Relaxed surfaces of LuN3Li6 (R-3m)

Miller indices refer to the conventional cell with roughly a = 3.6 Å, c = 30.6 Å. A slab's termination, or an adsorbate's site, needn't be the most stable one. Unless it was free, the lattice is the bulk crystal's, which may come from another functional.

A (01-12) slab (24 Li, 4 Lu and 12 N atoms), relaxed in r2SCAN:
40
Lattice="3.5068 0 0 0 10.5122 0 0 0 27.4637" pbc="T T F"
Li 0 0.501 7.568
Li 0 4.281 8.043
N 1.753 0.151 8.539
Li 1.753 2.139 8.671
N 1.753 4.073 9.082
Li 1.753 6.069 9.227
Lu 0 9.231 9.453
Li 0 3.731 10.063
N 1.753 7.802 10.115
Li 1.753 0.384 10.582
Li 0 6.981 10.947
Li 1.753 3.983 11.18
N 0 10.196 11.464
Li 0 1.641 11.755
N 0 3.519 12.19
Lu 1.753 8.661 12.271
Li 0 5.357 12.686
N 0 7.254 13.039
Li 1.753 3.154 13.141
Li 0 10.354 13.48
Li 1.753 6.576 13.983
Li 0 3.263 14.322
N 1.753 9.676 14.425
Li 1.753 1.061 14.777
Lu 0 8.269 15.192
N 1.753 2.899 15.274
Li 1.753 4.777 15.709
N 1.753 6.734 16
Li 0 2.435 16.283
Li 1.753 9.949 16.517
Li 0 6.034 16.882
N 0 9.128 17.349
Li 1.753 2.687 17.4
Lu 1.753 7.699 18.01
Li 0 0.349 18.237
N 0 2.345 18.382
Li 0 4.278 18.792
N 0 6.267 18.924
Li 1.753 2.137 19.42
Li 1.753 5.917 19.896

A (11-20) slab (36 Li, 6 Lu and 18 N atoms), relaxed in r2SCAN:
60
Lattice="6.0739 0 0 2.0246 10.3154 0 0 0 24.0069" pbc="T T F"
Li 5.044 10 6.62
Li 4.256 3.01 7.031
Li 4.111 7.059 7.267
Li 5.958 4.964 7.427
Li 2.309 5.289 7.529
N 4.056 1.055 7.625
N 4.125 4.928 7.621
N 3.839 8.928 7.74
Lu 8.067 10.215 7.918
Li 2.319 1.828 7.97
Li 6.919 7.182 8.906
N 1.044 5.198 9.116
Li 0.75 3.28 9.204
N 0.949 1.334 9.285
Li 4.824 1.822 9.33
Li 3.104 4.606 9.312
Li 5.063 5.343 9.288
Lu 5.104 9.941 9.312
Li 2.969 8.292 9.486
N 7.17 9.007 9.493
Li 2.119 1.788 10.858
Li 2.087 5.517 10.925
Li 4.233 7.036 11.047
N 4.072 1.324 11.136
Li 6.097 5.014 11.115
N 4.104 5.154 11.126
N 4.147 8.951 11.109
Lu 6.068 0.078 11.183
Li 6.255 8.413 11.187
Li 4.18 3.235 11.299
Li 1.143 3.234 12.643
Lu 3.03 0.078 12.759
N 1.035 1.323 12.807
Li 3.06 5.014 12.826
N 1.068 5.153 12.814
Li 3.217 8.413 12.754
N 7.184 8.95 12.832
Li 7.27 7.036 12.894
Li 5.124 5.517 13.016
Li 5.156 1.787 13.085
N 4.132 9.005 14.448
Li 6.005 8.29 14.455
Li 1.786 1.821 14.613
Li 6.14 4.603 14.629
Lu 2.066 9.939 14.63
N 3.986 1.331 14.658
Li 3.787 3.277 14.737
Li 2.025 5.34 14.653
N 4.081 5.196 14.825
Li 3.882 7.18 15.035
Li 5.356 1.825 15.974
Lu 5.03 10.212 16.024
N 6.875 8.924 16.202
N 1.018 1.052 16.318
N 1.088 4.923 16.32
Li 5.346 5.286 16.412
Li 2.92 4.96 16.514
Li 7.147 7.055 16.673
Li 1.219 3.005 16.912
Li 2.006 9.996 17.322

A (10-11) slab (48 Li, 8 Lu and 24 N atoms), relaxed in r2SCAN with the first 34 atoms held:
80
Lattice="7.0135 0 0 -1.7534 10.3649 0 0 0 27.3297" pbc="T T F"
Li 0 2.178 11.475
Li 3.507 2.178 11.475
N 1.753 9.455 11.778
N 5.26 9.455 11.778
Li 1.753 7.541 11.966
Li 5.26 7.541 11.966
N 1.753 5.627 12.154
N 5.26 5.627 12.154
Li 1.753 3.714 12.341
Li 5.26 3.714 12.341
N 1.753 1.8 12.529
N 5.26 1.8 12.529
Li 0 9.077 12.832
Li 3.507 9.077 12.832
Li 0 5.522 13.181
Li 3.507 5.522 13.181
Lu 0 0.593 13.665
Lu 3.507 0.593 13.665
Li 1.753 6.029 14.149
Li 5.26 6.029 14.149
Li 1.753 2.475 14.497
Li 5.26 2.475 14.497
N 0 9.751 14.8
N 3.507 9.751 14.8
Li 0 7.838 14.988
Li 3.507 7.838 14.988
N 0 5.924 15.176
N 3.507 5.924 15.176
Li 0 4.01 15.364
Li 3.507 4.01 15.364
N 0 2.097 15.552
N 3.507 2.097 15.552
Li 1.753 9.373 15.855
Li 5.26 9.373 15.855
Lu 5.27 10.165 7.848
Li 1.769 5.29 7.981
Li 5.246 5.489 7.992
Li 1.747 9.798 8.49
Li 5.1 1.706 8.571
Li 1.888 1.78 8.621
Li 0.157 7.353 8.741
Li 3.341 7.365 8.751
N -0.177 9.221 8.812
N 3.681 9.237 8.799
Li -0.044 3.474 9.011
N 0.01 5.405 9.034
N 3.497 5.405 9.053
N -0.007 1.536 9.158
Li 3.543 3.49 9.272
N 3.504 1.51 9.582
Li 5.259 8.589 9.897
Li 1.745 5.306 10.079
Li 5.27 5.314 10.073
Lu 1.84 0.138 10.678
Lu 5.179 0.144 10.678
Li 0.004 5.741 11.093
Li 3.503 5.751 11.094
Li 1.749 5.811 16.237
Li 5.264 5.8 16.236
Lu 1.667 1.049 16.652
Lu 5.341 1.042 16.652
Li 0.009 6.246 17.25
Li 3.497 6.238 17.257
Li 3.508 2.962 17.433
N 5.263 10.041 17.748
Li 5.224 8.061 18.057
N 1.76 10.016 18.172
N 1.743 6.147 18.296
N 5.27 6.146 18.277
Li 1.798 8.078 18.319
N 1.93 2.33 18.517
N 5.086 2.314 18.53
Li 1.597 4.198 18.589
Li 5.426 4.187 18.579
Li -0.135 9.771 18.708
Li 0.007 1.754 18.84
Li 3.667 9.845 18.759
Li 3.521 6.062 19.337
Li -0.015 6.261 19.349
Lu 3.497 1.387 19.482

A (0001) slab (12 Li, 2 Lu and 6 N atoms), relaxed in r2SCAN with the first 10 atoms held:
20
Lattice="3.5068 0 0 -1.7534 3.0369 0 0 0 34.4272" pbc="T T F"
Li 0 0 12.646
Li 0 2.025 14.364
N 0 0 14.569
Li 1.753 1.012 14.774
Li 0 0 16.492
Li 0 2.025 17.935
N 0 0 18.415
Lu 1.753 1.012 19.727
N 0 2.025 21.039
Li 0 0 21.518
Li 0 0 7.32
N 1.753 1.012 8.186
Lu 0 2.025 9.319
N 0 0 10.715
Li 1.753 1.012 11.125
Li 0 2.025 22.971
Li 1.753 1.012 24.73
N 0 2.025 24.915
Li 0 0 25.096
Li 0 2.025 26.827

A (01-12) slab (36 Li, 6 Lu and 18 N atoms), relaxed in r2SCAN with the first 20 atoms held:
60
Lattice="3.5068 0 0 0 10.5122 0 0 0 33.4238" pbc="T T F"
Li 1.753 6.61 13.884
Li 0 3.313 14.268
N 1.753 9.655 14.481
Li 1.753 1.03 14.852
N 1.753 2.916 15.222
Lu 0 8.173 15.222
Li 1.753 4.803 15.592
N 1.753 6.69 15.963
Li 0 2.52 16.176
Li 1.753 9.735 16.56
Li 0 6.025 16.864
Li 1.753 2.728 17.248
N 0 9.07 17.461
Li 0 0.445 17.832
N 0 2.332 18.202
Lu 1.753 7.588 18.202
Li 0 4.218 18.572
N 0 6.105 18.943
Li 1.753 1.935 19.156
Li 0 9.15 19.54
Li 0 0.548 7.584
Li 0 4.328 8.042
N 1.753 0.194 8.553
Li 1.753 2.184 8.673
N 1.753 4.113 9.077
Li 1.753 6.11 9.236
Lu 0 9.271 9.465
Li 0 3.758 10.057
N 1.753 7.848 10.122
Li 1.753 0.431 10.587
Li 0 7.032 10.954
Li 1.753 4 11.17
N 0 10.226 11.49
Li 0 1.651 11.787
N 0 3.537 12.172
Lu 1.753 8.716 12.28
Li 0 5.378 12.654
N 0 7.278 13.02
Li 1.753 3.137 13.118
Li 0 10.339 13.562
Li 1.753 5.422 19.862
Li 0 2.111 20.306
N 1.753 8.482 20.404
Li 1.753 10.382 20.77
Lu 0 7.044 21.144
N 1.753 1.711 21.252
Li 1.753 3.597 21.637
N 1.753 5.535 21.934
Li 0 1.248 22.254
Li 1.753 8.728 22.47
Li 0 4.817 22.837
N 0 7.912 23.302
Li 1.753 1.49 23.367
Lu 1.753 6.49 23.959
Li 0 9.65 24.188
N 0 1.134 24.347
Li 0 3.064 24.751
N 0 5.054 24.871
Li 1.753 0.92 25.382
Li 1.753 4.7 25.84
